Relaxed structures from a DFT study of interstitial H in amorphous Ga-Zn oxide (Ga:Zn = 1:5)

They can include metastable forms and reference structures, such as a clean host or a free molecule. Learned potentials proposed many of the starting structures, and made any amorphous part.

A periodic cell (Ga12HO78Zn60, charge +1), relaxed in r2SCAN:
151
Lattice="12.4633 0 0 0 12.4633 0 0 0 12.4633" pbc="T T T"
O 7.254 3.275 0.094
O 2.134 4.351 0.097
O 7.3 6.882 0.396
O 6.411 12.458 0.659
O 5.024 9.634 0.759
O 2.928 11.83 0.857
Zn 0.451 4.931 0.966
O 3.225 6.863 0.958
O 0.189 9.164 0.966
Zn 11.925 7.338 1.071
Zn 7.035 8.817 1.067
O 4.605 2.591 1.157
Zn 2.704 2.771 1.163
O 11.831 3.388 1.184
Zn 10.708 9.846 1.171
Zn 7.399 1.579 1.271
O 10.02 7.907 1.271
Zn 9.905 3.78 1.403
Zn 4.813 11.578 1.396
Zn 10.289 0.417 1.571
Ga 4.195 8.267 1.654
Zn 6.631 5.976 1.927
O 12.19 0.576 1.994
O 9.237 1.982 2.002
Zn 1.682 0.208 2.069
Zn 1.464 9.542 2.262
O 0.453 6.317 2.446
O 5.758 7.744 2.494
O 10.379 11.079 2.625
Zn 2.388 6.337 2.71
O 1.931 2.045 2.784
Zn 12.447 2.4 2.763
O 9.996 5.115 2.829
Zn 5.386 3.093 2.881
O 2.898 8.5 2.94
Zn 9.572 6.985 3.011
O 7.763 9.465 2.973
H 7.377 10.354 2.991
O 6.888 1.763 3.158
O 6.092 4.824 3.267
O 1.322 11.095 3.32
O 4.77 11.464 3.37
Zn 12 11.864 3.576
Zn 9.608 9.752 3.842
Zn 5.562 0.684 3.99
Zn 8.677 2.059 3.955
O 3.022 5.078 4.002
O 7.918 6.776 4.029
Ga 6.623 8.045 4.11
O 11.214 2.715 4.158
O 10.711 8.102 4.245
Zn 12.286 6.91 4.269
Zn 2.982 11.253 4.283
Ga 10.515 4.389 4.44
Zn 2.712 2.133 4.568
O 4.623 2.382 4.587
Zn 7.447 5.026 4.811
Zn 4.739 5.286 4.777
Zn 3.224 8.08 4.859
O 8.877 3.782 5.161
O 1.566 7.118 5.156
O 5.066 7.277 5.23
Zn 5.461 10.59 5.159
O 11.936 0.188 5.369
Zn 1.647 4.977 5.406
O 2.601 0.299 5.463
O 11.699 5.374 5.476
O 3.664 9.85 5.497
O 6.778 9.197 5.623
O 8.899 0.989 5.669
O 9.688 10.284 5.719
Zn 12.075 2.224 5.815
O 1.425 3.043 5.752
Zn 10.178 12.095 5.79
O 5.818 12.378 5.769
O 6.006 4.586 6.133
Zn 10.594 8.469 6.195
Zn 5.558 2.736 6.367
Zn 0.993 12.291 6.483
Zn 4.116 0.342 6.689
Zn 7.408 0.305 6.792
Ga 5.882 7.938 6.797
Zn 9.083 2.685 6.851
Zn 8.307 9.764 7.049
Zn 1.266 7.234 7.06
O 11.004 3.027 7.322
O 12.055 8.151 7.365
Zn 3.157 9.923 7.372
O 4.105 2.105 7.52
O 7.233 2.163 7.52
Zn 2.162 2.564 7.492
Zn 11.814 4.898 7.479
O 1.421 5.296 7.475
O 7.041 6.79 7.564
O 1.367 10.88 7.738
O 9.355 8.326 7.791
O 7.318 11.153 7.888
O 0.933 1.16 8.028
Zn 6.098 5.183 8.049
O 4.12 11.482 8.066
O 2.433 8.308 8.201
O 5.204 8.958 8.158
O 4.318 5.83 8.338
Zn 0.661 9.344 8.539
Ga 5.69 10.743 8.626
Ga 2.723 5.122 8.8
Zn 11.804 1.993 8.855
Zn 8.214 7.094 8.989
Zn 10.846 7.696 8.992
Zn 1.948 12.16 9.044
O 11.484 5.795 9.192
Zn 3.961 7.613 9.168
O 2.545 3.38 9.348
O 10.703 0.463 9.387
Zn 7.062 1.916 9.43
Zn 4.03 1.975 9.477
O 8.847 2.802 9.994
O 7.31 5.322 9.971
O 12.418 8.517 10.107
O 3.151 0.48 10.262
O 5.553 2.508 10.436
O 2.353 6.118 10.364
Zn 0.517 6.689 10.407
O 7.832 0.336 10.496
O 12.081 3.051 10.55
O 9.3 7.615 10.499
O 5.666 10.896 10.462
Ga 9.464 1.157 10.558
Zn 11.129 4.739 10.826
Zn 11.5 11.946 10.838
O 4.773 7.58 10.909
Zn 1.533 3.232 10.964
O 0.925 11.445 10.963
Ga 8.148 4.076 11.114
Zn 6.19 6.318 11.242
Zn 9.244 9.376 11.175
Zn 5.191 9.319 11.322
Zn 0.231 9.689 11.572
Ga 6.967 11.629 11.592
O 10.743 10.369 11.74
Ga 2.263 0.062 11.769
O 4.924 4.98 11.917
Ga 3.273 5.758 11.965
O 12.119 6.094 12.045
O 10.488 0.815 12.088
Ga 5.447 3.224 12.12
O 9.572 4.803 12.075
O 7.711 9.981 12.112
O 1.528 1.694 12.291
Zn 12.022 1.997 12.314
Zn 9.227 6.744 12.302

A periodic cell (Ga12HO78Zn60, charge +1), relaxed in HSE06:
151
Lattice="12.4633 0 0 0 12.4633 0 0 0 12.4633" pbc="T T T"
O 7.245 3.28 0.087
O 2.128 4.349 0.099
O 7.3 6.895 0.411
O 6.401 12.459 0.652
O 5.011 9.626 0.762
O 2.923 11.834 0.839
Zn 0.443 4.931 0.959
O 3.241 6.849 0.958
O 0.204 9.164 0.956
O 4.607 2.609 1.148
Zn 11.937 7.341 1.064
Zn 7.034 8.829 1.071
Zn 2.708 2.768 1.157
O 11.83 3.386 1.186
Zn 10.72 9.834 1.173
Zn 7.387 1.584 1.27
O 10.032 7.902 1.271
Zn 9.907 3.776 1.414
Zn 4.807 11.573 1.397
Zn 10.294 0.417 1.573
Ga 4.198 8.253 1.653
O 12.189 0.576 1.998
O 9.232 1.972 2.007
Zn 6.663 6.007 1.973
Zn 1.679 0.213 2.056
Zn 1.476 9.549 2.254
O 0.45 6.314 2.442
O 5.756 7.763 2.503
O 10.394 11.07 2.627
Zn 2.382 6.338 2.709
O 1.936 2.042 2.778
Zn 12.45 2.397 2.758
O 9.993 5.108 2.841
Zn 5.385 3.091 2.881
O 2.897 8.486 2.928
Zn 9.59 6.981 3.014
O 7.771 9.471 2.981
H 7.384 10.354 2.999
O 6.881 1.758 3.153
O 6.092 4.819 3.27
O 1.338 11.1 3.308
O 4.772 11.464 3.369
Zn 12.015 11.858 3.572
Zn 9.615 9.759 3.853
Zn 5.56 0.681 3.996
Zn 8.662 2.047 3.956
O 3.025 5.091 4.008
O 7.901 6.764 3.985
Ga 6.629 8.049 4.112
O 11.237 2.727 4.166
O 10.711 8.1 4.248
Zn 12.288 6.899 4.273
Zn 2.99 11.251 4.287
Ga 10.515 4.381 4.445
Zn 2.71 2.122 4.566
O 4.62 2.372 4.581
Zn 7.445 5.015 4.807
Zn 4.749 5.297 4.762
Zn 3.23 8.084 4.853
O 8.875 3.774 5.152
O 1.57 7.12 5.153
O 5.078 7.283 5.229
Zn 5.46 10.591 5.167
O 11.941 0.182 5.366
Zn 1.667 4.975 5.416
O 2.609 0.292 5.469
O 11.677 5.382 5.48
O 3.666 9.848 5.5
O 6.785 9.195 5.616
O 8.902 0.978 5.671
O 9.704 10.286 5.729
Zn 12.082 2.231 5.824
O 1.436 3.043 5.757
Zn 10.191 12.099 5.81
O 5.826 12.377 5.769
O 6 4.575 6.127
Zn 10.6 8.464 6.2
Zn 5.549 2.729 6.363
Zn 0.999 12.288 6.478
Zn 4.123 0.332 6.698
Zn 7.407 0.302 6.799
Zn 9.073 2.681 6.84
Ga 5.901 7.939 6.789
Zn 1.276 7.233 7.054
Zn 8.329 9.762 7.056
O 10.995 3.034 7.321
O 12.063 8.148 7.362
Zn 3.159 9.942 7.379
O 4.101 2.096 7.52
O 7.232 2.155 7.527
Zn 2.163 2.553 7.497
Zn 11.805 4.909 7.476
O 1.421 5.298 7.479
O 7.049 6.781 7.549
O 1.366 10.886 7.743
O 9.359 8.309 7.791
O 7.338 11.145 7.894
O 0.902 1.17 8.017
Zn 6.075 5.198 8.019
O 4.161 11.464 8.056
O 2.445 8.313 8.19
O 5.236 8.943 8.158
O 4.302 5.824 8.336
Zn 0.674 9.331 8.522
Ga 5.714 10.725 8.626
Ga 2.715 5.12 8.807
Zn 11.775 2.002 8.856
Zn 8.224 7.064 8.988
Zn 10.852 7.705 8.995
Zn 1.85 12.181 9.071
O 11.477 5.801 9.193
Zn 3.976 7.611 9.152
O 2.541 3.379 9.346
O 10.685 0.467 9.394
Zn 7.064 1.919 9.442
Zn 4.022 1.962 9.477
O 8.839 2.807 10.015
O 7.321 5.344 9.997
O 12.429 8.525 10.102
O 3.127 0.465 10.24
O 5.543 2.493 10.439
O 2.342 6.106 10.367
Zn 0.512 6.695 10.406
O 7.834 0.336 10.506
O 9.299 7.632 10.5
O 5.682 10.885 10.457
Ga 9.456 1.163 10.568
O 12.077 3.055 10.552
Zn 11.125 4.745 10.828
Zn 11.469 11.943 10.849
O 4.769 7.592 10.901
Zn 1.528 3.236 10.962
O 0.906 11.466 10.957
Ga 8.148 4.088 11.125
Zn 9.229 9.389 11.172
Zn 6.177 6.326 11.266
Zn 5.157 9.333 11.327
Zn 0.226 9.7 11.564
Ga 6.961 11.632 11.594
O 10.741 10.362 11.744
Ga 2.263 0.066 11.759
O 4.906 4.973 11.882
Ga 3.264 5.75 11.963
O 12.121 6.094 12.042
O 10.487 0.821 12.088
Ga 5.445 3.23 12.109
O 9.57 4.807 12.082
O 7.717 10.001 12.129
O 1.531 1.692 12.284
Zn 12.023 2.006 12.312
Zn 9.22 6.751 12.296

A periodic cell (Ga12HO78Zn60, charge -1), relaxed in r2SCAN:
151
Lattice="12.4633 0 0 0 12.4633 0 0 0 12.4633" pbc="T T T"
O 7.267 3.266 0.137
O 2.256 4.472 0.103
O 7.223 7.119 0.396
O 6.342 0.044 0.578
O 5.081 9.624 0.77
Zn 0.515 4.953 0.943
O 3.181 7.067 0.93
O 0.175 9.172 0.935
O 2.937 11.906 0.866
Zn 11.904 7.352 1.038
Zn 7.155 9.057 1.003
O 4.595 2.599 1.146
Zn 10.66 9.859 1.097
Zn 2.706 2.883 1.217
O 11.879 3.424 1.241
O 10.024 7.9 1.211
Zn 7.404 1.554 1.258
Zn 4.814 11.609 1.391
Zn 9.938 3.8 1.46
Zn 10.291 0.404 1.566
Zn 6.22 5.96 1.601
Ga 4.225 8.355 1.779
O 12.183 0.619 2.035
O 9.251 1.984 2.036
Zn 1.671 0.224 2.084
Zn 1.412 9.539 2.255
O 0.43 6.335 2.411
Zn 2.363 6.416 2.617
O 10.399 11.096 2.568
O 1.95 2.05 2.792
Zn 12.458 2.421 2.833
O 5.529 7.527 2.771
O 7.802 9.348 2.837
Zn 5.38 3.027 2.894
O 10.033 5.093 2.892
Zn 9.585 6.981 2.974
O 2.849 8.556 2.999
O 6.871 1.671 3.138
O 6.126 4.781 3.071
O 1.317 11.107 3.297
O 4.688 11.429 3.353
Zn 11.989 11.841 3.595
Zn 9.473 9.794 3.716
O 3.048 5.079 3.774
Ga 6.919 8.112 3.855
Zn 5.569 0.583 3.989
Zn 8.633 1.968 3.961
O 10.751 8.147 4.136
O 8.037 6.733 4.16
Zn 12.222 6.837 4.229
O 11.354 2.739 4.329
Zn 2.919 11.25 4.333
Ga 10.481 4.347 4.519
Zn 4.782 5.394 4.488
Zn 2.704 2.048 4.587
O 4.617 2.249 4.551
Zn 7.464 4.952 4.589
Zn 3.167 8.03 4.894
Zn 5.467 10.498 5.003
O 8.815 3.667 5.089
O 1.507 7.004 5.132
Zn 1.819 5.006 5.321
O 11.976 0.005 5.424
O 6.696 9.053 5.504
O 3.654 9.829 5.476
O 2.586 0.257 5.579
O 11.464 5.508 5.554
O 4.664 7.018 5.605
O 9.62 10.233 5.623
O 8.878 0.915 5.684
O 1.565 3.155 5.702
O 5.967 4.431 5.84
Zn 10.187 12.035 5.767
O 5.809 12.258 5.777
Zn 12.159 2.222 6.002
Zn 10.58 8.398 6.072
Zn 5.537 2.615 6.309
Ga 5.858 7.851 6.704
Zn 0.988 12.256 6.704
Zn 4.138 0.231 6.758
Zn 7.4 0.207 6.811
Zn 9.005 2.658 6.838
Zn 8.297 9.621 6.929
Zn 1.166 7.208 7.03
O 12.04 8.279 7.323
Zn 3.268 9.816 7.34
O 10.823 3.161 7.368
O 4.104 2.031 7.548
O 7.175 2.085 7.516
Zn 2.178 2.532 7.463
Zn 11.703 4.968 7.472
Zn 5.734 5.212 7.525
O 1.344 5.303 7.486
O 6.966 6.667 7.535
O 0.585 1.468 7.661
O 9.319 8.159 7.661
O 7.405 11.017 7.862
O 1.583 10.936 7.959
O 2.433 8.236 8.122
O 5.224 8.85 8.125
O 4.287 11.37 8.155
Zn 0.716 9.368 8.511
O 4.283 5.683 8.552
Ga 5.848 10.547 8.686
Ga 2.602 5.085 8.815
Zn 11.68 2.144 8.886
Zn 8.2 6.955 8.945
Zn 10.82 7.771 8.943
Zn 3.948 7.558 9.133
O 11.445 5.874 9.2
O 2.457 3.326 9.34
O 10.658 0.546 9.406
Zn 4.001 2.024 9.521
Zn 6.989 2.045 9.452
Zn 2.741 11.363 9.491
O 8.791 2.855 10.046
O 12.43 8.579 10.081
O 7.468 5.504 10.212
O 3.313 0.48 10.382
O 5.494 2.771 10.432
O 2.291 6.076 10.376
Zn 0.501 6.761 10.393
O 9.293 7.717 10.434
O 7.733 0.398 10.454
O 5.864 10.575 10.51
Ga 9.388 1.181 10.575
O 12.057 3.144 10.586
H 3.072 9.971 10.583
Zn 11.544 12.05 10.814
Zn 11.105 4.837 10.853
Zn 1.517 3.383 11.019
O 4.579 7.521 10.968
Zn 9.313 9.46 11.098
O 0.931 11.552 11.067
Ga 8.182 4.132 11.217
Zn 6.199 6.518 11.212
Zn 4.476 9.463 11.34
Zn 0.289 9.759 11.557
Ga 6.98 11.609 11.578
O 10.828 10.434 11.677
Ga 2.247 0.199 11.811
Ga 3.394 5.987 11.928
O 12.166 6.107 12.032
O 10.45 0.885 12.094
Ga 5.458 3.337 12.178
O 9.598 4.869 12.174
O 1.518 1.822 12.303
Zn 11.995 2.059 12.333
O 5.08 5.179 12.301
Zn 9.115 6.83 12.251
O 8.051 10.259 12.252

A periodic cell (Ga12HO78Zn60, charge -1), relaxed in HSE06:
151
Lattice="12.4633 0 0 0 12.4633 0 0 0 12.4633" pbc="T T T"
O 7.264 3.27 0.131
O 2.252 4.468 0.102
O 7.225 7.112 0.4
O 6.341 0.037 0.575
O 5.066 9.619 0.772
Zn 0.509 4.95 0.936
O 3.194 7.052 0.93
O 0.191 9.161 0.931
O 2.934 11.922 0.854
Zn 11.911 7.346 1.036
Zn 7.152 9.053 1.011
O 4.601 2.611 1.141
Zn 10.682 9.842 1.102
Zn 2.711 2.869 1.203
O 11.872 3.422 1.238
O 10.033 7.891 1.215
Zn 7.395 1.553 1.258
Zn 4.807 11.604 1.388
Zn 9.935 3.798 1.465
Zn 10.302 0.403 1.565
Zn 6.215 5.961 1.612
Ga 4.227 8.343 1.774
O 12.183 0.617 2.046
O 9.247 1.97 2.035
Zn 1.667 0.23 2.078
Zn 1.423 9.54 2.254
O 0.431 6.326 2.409
Zn 2.361 6.414 2.62
O 10.41 11.085 2.566
O 1.953 2.053 2.787
Zn 12.458 2.419 2.826
O 5.543 7.54 2.761
O 7.809 9.339 2.841
Zn 5.386 3.029 2.894
O 10.028 5.089 2.898
Zn 9.585 6.979 2.986
O 2.852 8.54 2.988
O 6.867 1.67 3.136
O 6.124 4.785 3.085
O 1.33 11.108 3.285
O 4.69 11.438 3.351
Zn 12.001 11.829 3.595
Zn 9.476 9.8 3.721
O 3.05 5.092 3.792
Ga 6.922 8.112 3.858
Zn 5.565 0.59 3.998
Zn 8.625 1.962 3.96
O 10.751 8.145 4.143
O 8.031 6.734 4.166
Zn 12.222 6.835 4.23
O 11.368 2.748 4.331
Zn 2.923 11.254 4.333
Ga 10.482 4.342 4.518
Zn 4.785 5.39 4.506
Zn 2.705 2.053 4.583
O 4.618 2.254 4.552
Zn 7.462 4.954 4.603
Zn 3.171 8.031 4.888
Zn 5.461 10.504 5.004
O 8.818 3.663 5.082
O 1.504 7.013 5.13
Zn 1.82 5.012 5.33
O 11.972 12.449 5.423
O 11.461 5.502 5.55
O 6.693 9.057 5.498
O 3.651 9.831 5.472
O 2.586 0.259 5.577
O 4.679 7.032 5.592
O 9.617 10.236 5.629
O 8.877 0.909 5.688
O 1.575 3.158 5.709
Zn 10.189 12.036 5.788
O 5.809 12.262 5.779
O 5.968 4.436 5.865
Zn 12.168 2.239 6.006
Zn 10.581 8.416 6.079
Zn 5.53 2.621 6.314
Ga 5.86 7.859 6.697
Zn 0.985 12.259 6.702
Zn 4.135 0.231 6.757
Zn 7.394 0.211 6.816
Zn 9.002 2.655 6.826
Zn 8.298 9.628 6.936
Zn 1.168 7.211 7.025
O 12.043 8.284 7.32
Zn 3.261 9.821 7.334
O 10.82 3.163 7.37
O 4.102 2.026 7.549
O 7.176 2.083 7.525
Zn 2.177 2.53 7.467
Zn 11.695 4.971 7.472
O 1.341 5.309 7.489
O 6.969 6.69 7.538
Zn 5.764 5.225 7.554
O 0.583 1.469 7.658
O 9.324 8.171 7.673
O 7.398 11.017 7.868
O 1.58 10.937 7.957
O 2.432 8.239 8.117
O 5.227 8.852 8.117
O 4.286 11.364 8.148
O 4.269 5.689 8.524
Zn 0.722 9.362 8.504
Ga 5.84 10.546 8.682
Ga 2.599 5.092 8.812
Zn 11.67 2.132 8.88
Zn 8.211 6.957 8.948
Zn 10.828 7.777 8.946
Zn 3.954 7.557 9.121
O 11.439 5.879 9.199
O 2.462 3.337 9.336
O 10.649 0.539 9.409
Zn 4 2.032 9.521
Zn 6.999 2.037 9.463
Zn 2.743 11.37 9.482
O 8.791 2.849 10.064
O 12.437 8.582 10.08
O 7.461 5.501 10.211
O 3.299 0.488 10.374
O 5.496 2.765 10.434
O 2.288 6.065 10.378
Zn 0.499 6.762 10.394
O 9.291 7.722 10.441
O 7.742 0.393 10.465
O 5.849 10.589 10.501
Ga 9.391 1.177 10.581
O 12.058 3.144 10.579
H 3.057 9.963 10.582
Zn 11.104 4.836 10.85
Zn 11.532 12.037 10.817
Zn 1.516 3.383 11.012
O 4.575 7.516 10.959
Zn 9.305 9.469 11.097
O 0.923 11.556 11.07
Ga 8.179 4.135 11.216
Zn 6.195 6.513 11.228
Zn 4.484 9.454 11.337
Zn 0.293 9.761 11.556
Ga 6.97 11.607 11.575
O 10.826 10.424 11.684
Ga 2.241 0.2 11.8
Ga 3.39 5.981 11.926
O 12.165 6.102 12.028
O 10.46 0.881 12.09
Ga 5.46 3.339 12.173
O 9.593 4.866 12.168
O 8.024 10.248 12.236
O 1.517 1.82 12.294
Zn 11.994 2.071 12.323
O 5.072 5.173 12.294
Zn 9.116 6.83 12.253

A periodic cell (Ga12HO78Zn60, charge +1), relaxed in r2SCAN:
151
Lattice="12.4633 0 0 0 12.4633 0 0 0 12.4633" pbc="T T T"
O 7.27 3.265 0.077
O 2.158 4.36 0.117
O 7.28 6.944 0.482
O 6.466 0.022 0.572
O 5.138 9.606 0.804
O 0.175 9.17 0.934
O 2.98 11.856 0.894
Zn 0.471 4.948 0.967
O 3.251 6.891 0.981
Zn 11.916 7.335 1.041
Zn 7.196 8.932 1.118
Zn 7.445 1.593 1.24
O 4.62 2.559 1.15
Zn 2.721 2.774 1.176
O 11.857 3.401 1.175
O 10.027 7.919 1.233
Zn 10.709 9.849 1.159
Zn 4.868 11.583 1.236
Zn 9.931 3.808 1.385
Zn 10.296 0.413 1.521
Ga 4.25 8.275 1.706
O 12.202 0.583 1.979
O 9.282 2 1.96
Zn 6.625 6.036 2.043
Zn 1.686 0.202 2.091
Zn 1.454 9.492 2.223
O 0.472 6.348 2.422
O 10.362 11.111 2.582
Zn 12.449 2.404 2.749
Zn 2.409 6.306 2.699
O 5.622 7.64 2.729
O 1.935 2.038 2.791
O 10.046 5.142 2.808
Zn 5.385 3.071 2.881
O 2.909 8.571 2.948
O 7.756 9.443 2.923
Zn 9.584 7.014 2.992
H 6.342 10.927 2.976
O 6.955 1.809 3.127
O 5.465 11.296 3.22
O 6.065 4.79 3.31
O 1.239 11.065 3.287
Zn 11.933 11.885 3.559
Zn 9.464 9.818 3.77
Zn 8.758 2.089 3.921
O 2.991 5.021 3.986
O 7.929 6.718 4.002
Ga 6.856 8.191 3.989
Zn 5.781 0.682 4.057
O 11.185 2.711 4.131
Zn 12.266 6.944 4.238
O 10.711 8.143 4.206
Ga 10.523 4.41 4.423
Zn 2.721 2.133 4.567
O 4.644 2.27 4.573
Zn 2.513 11.067 4.634
Zn 7.42 5.005 4.835
Zn 4.716 5.309 4.787
Zn 3.217 8.026 4.835
O 1.527 7.12 5.132
O 8.896 3.796 5.158
Zn 5.434 10.526 5.195
O 11.906 0.183 5.374
Zn 1.602 4.974 5.379
O 2.529 0.295 5.495
O 11.74 5.354 5.456
O 4.806 7.152 5.463
O 3.631 9.85 5.496
O 8.87 0.985 5.642
O 6.719 9.105 5.629
O 9.626 10.28 5.673
Zn 12.057 2.241 5.784
O 1.418 3.022 5.753
Zn 10.136 12.08 5.769
O 5.777 12.318 5.785
Zn 10.592 8.505 6.146
O 6.004 4.557 6.164
Zn 5.543 2.726 6.369
Zn 0.892 12.354 6.595
Zn 4.083 0.338 6.676
Zn 7.397 0.281 6.8
Zn 9.082 2.675 6.83
Ga 5.813 7.851 6.803
Zn 1.266 7.226 7.041
Zn 8.263 9.712 7.017
O 11.015 3.015 7.313
O 12.055 8.168 7.324
Zn 3.192 9.851 7.424
O 4.092 2.092 7.519
O 7.234 2.136 7.503
Zn 2.155 2.591 7.503
Zn 11.827 4.892 7.47
O 1.437 5.287 7.474
O 7.034 6.777 7.585
O 1.386 10.875 7.732
O 9.358 8.319 7.762
O 7.291 11.117 7.862
O 0.984 1.16 8.108
Zn 6.103 5.163 8.074
O 5.164 8.961 8.137
O 4.088 11.477 8.065
O 2.414 8.271 8.236
O 4.344 5.816 8.419
Zn 0.648 9.345 8.517
Ga 5.669 10.731 8.625
Ga 2.73 5.133 8.815
Zn 11.835 2.018 8.863
Zn 10.844 7.685 8.943
Zn 8.208 7.096 8.991
Zn 2.075 12.118 9.042
O 11.5 5.801 9.172
Zn 3.968 7.605 9.216
O 10.744 0.468 9.357
Zn 7.071 1.943 9.416
O 2.55 3.387 9.36
Zn 4.033 1.99 9.484
O 8.869 2.82 9.972
O 7.315 5.33 10.004
O 12.392 8.525 10.084
O 3.213 0.473 10.302
O 7.871 0.34 10.402
O 5.566 2.527 10.426
O 2.365 6.132 10.387
Zn 0.532 6.712 10.392
Ga 9.496 1.17 10.511
O 9.301 7.604 10.488
O 5.639 10.916 10.452
O 12.097 3.076 10.551
Zn 11.139 4.766 10.821
Zn 11.54 11.963 10.819
O 4.828 7.594 10.927
Zn 1.548 3.255 10.983
O 0.96 11.444 10.986
Ga 8.167 4.078 11.111
Zn 9.285 9.381 11.115
Zn 6.215 6.317 11.308
Zn 5.403 9.287 11.36
Zn 0.226 9.694 11.545
Ga 6.999 11.654 11.5
O 10.742 10.398 11.723
Ga 2.285 0.071 11.787
O 4.934 4.98 11.946
O 10.508 0.83 12.05
Ga 3.293 5.777 11.989
O 12.147 6.093 12.026
O 7.673 9.95 11.961
Ga 5.46 3.225 12.121
O 9.579 4.825 12.073
O 1.545 1.699 12.298
Zn 12.036 2.011 12.306
Zn 9.179 6.759 12.303

A periodic cell (Ga12HO78Zn60, charge +1), relaxed in HSE06:
151
Lattice="12.4633 0 0 0 12.4633 0 0 0 12.4633" pbc="T T T"
O 7.266 3.274 0.103
O 2.17 4.378 0.128
O 7.279 7.031 0.496
O 6.454 0.038 0.567
O 5.152 9.593 0.835
O 0.203 9.177 0.916
O 2.99 11.855 0.87
Zn 0.47 4.957 0.962
O 3.251 6.924 0.979
Zn 11.922 7.354 1.018
O 4.621 2.562 1.13
Zn 7.252 8.997 1.084
Zn 10.729 9.851 1.145
Zn 2.729 2.793 1.183
O 11.88 3.399 1.19
O 10.036 7.93 1.218
Zn 4.877 11.592 1.238
Zn 7.443 1.603 1.251
Zn 9.958 3.799 1.42
Zn 10.309 0.406 1.519
Ga 4.26 8.273 1.749
O 12.209 0.578 1.977
O 9.29 1.982 1.977
Zn 6.619 6.087 2.02
Zn 1.691 0.203 2.067
Zn 1.461 9.498 2.222
O 0.449 6.362 2.412
O 10.385 11.1 2.586
Zn 2.378 6.341 2.683
O 1.946 2.024 2.785
Zn -0.001 2.393 2.752
O 10.053 5.13 2.837
O 5.566 7.615 2.829
Zn 5.39 3.042 2.867
O 7.763 9.471 2.917
Zn 9.61 7.005 2.964
O 2.899 8.563 2.966
H 6.334 10.904 2.983
O 6.961 1.792 3.14
O 6.066 4.781 3.224
O 5.464 11.28 3.222
O 1.267 11.073 3.279
Zn 11.957 11.879 3.556
Zn 9.486 9.82 3.777
Zn 8.763 2.053 3.93
O 2.964 5.034 3.943
O 7.929 6.712 3.938
Zn 5.781 0.651 4.046
Ga 6.898 8.206 3.954
O 11.215 2.71 4.145
Zn 12.259 6.925 4.238
O 10.703 8.133 4.203
Ga 10.531 4.392 4.439
O 4.632 2.216 4.531
Zn 2.712 2.095 4.567
Zn 4.715 5.349 4.65
Zn 2.532 11.062 4.632
Zn 7.439 4.963 4.713
Zn 3.215 8.018 4.862
O 8.897 3.774 5.14
O 1.516 7.109 5.134
Zn 5.44 10.525 5.213
O 11.912 0.167 5.377
Zn 1.619 4.97 5.375
O 2.54 0.273 5.519
O 11.719 5.357 5.469
O 3.64 9.845 5.507
O 4.726 7.085 5.585
O 6.714 9.079 5.602
O 8.882 0.959 5.66
O 9.63 10.265 5.689
Zn 12.068 2.241 5.801
O 1.435 3.017 5.755
Zn 10.154 12.061 5.798
O 5.791 12.317 5.794
O 5.974 4.471 5.976
Zn 10.572 8.458 6.145
Zn 5.543 2.649 6.313
Zn 0.897 12.342 6.598
Zn 4.09 0.308 6.71
Zn 7.405 0.267 6.824
Zn 9.071 2.667 6.816
Ga 5.834 7.867 6.788
Zn 1.251 7.216 7.038
Zn 8.291 9.687 7.045
O 11.004 3.019 7.314
O 12.04 8.165 7.327
Zn 3.194 9.865 7.44
O 4.098 2.083 7.512
O 7.229 2.13 7.503
Zn 2.161 2.564 7.503
Zn 11.806 4.899 7.474
O 1.418 5.282 7.477
O 6.999 6.724 7.572
Zn 5.878 5.202 7.721
O 9.323 8.229 7.733
O 1.395 10.878 7.746
O 7.311 11.088 7.871
O 0.951 1.164 8.101
O 4.136 11.445 8.079
O 2.416 8.269 8.214
O 5.201 8.933 8.156
O 4.296 5.767 8.497
Zn 0.65 9.332 8.493
Ga 5.698 10.696 8.644
Ga 2.667 5.114 8.841
Zn 11.811 2.032 8.871
Zn 8.199 6.973 9.009
Zn 10.827 7.689 8.95
Zn 1.986 12.14 9.084
O 11.484 5.802 9.18
Zn 3.966 7.591 9.19
O 10.717 0.486 9.364
Zn 7.074 2.005 9.429
O 2.526 3.366 9.359
Zn 4.039 2.002 9.486
O 8.861 2.849 10.023
O 12.404 8.548 10.079
O 7.447 5.454 10.19
O 3.219 0.469 10.279
O 7.852 0.369 10.402
O 5.557 2.573 10.428
O 2.329 6.11 10.4
Zn 0.512 6.734 10.392
Ga 9.478 1.187 10.523
O 9.33 7.657 10.47
O 5.681 10.866 10.472
O 12.099 3.082 10.562
Zn 11.143 4.774 10.838
Zn 11.53 11.988 10.822
O 4.744 7.593 10.945
Zn 1.548 3.271 11.003
O 0.968 11.487 10.964
Zn 9.319 9.422 11.091
Ga 8.202 4.107 11.189
Zn 6.187 6.363 11.333
Zn 5.241 9.302 11.389
Zn 0.249 9.724 11.532
Ga 7.015 11.668 11.509
O 10.787 10.417 11.72
Ga 2.309 0.094 11.776
O 10.505 0.847 12.049
O 4.936 5.012 11.989
Ga 3.295 5.809 11.99
O 12.158 6.098 12.024
O 7.8 10.062 12.022
Ga 5.465 3.259 12.123
O 9.619 4.837 12.139
O 1.557 1.703 12.3
Zn 12.041 2.022 12.312
Zn 9.165 6.784 12.263
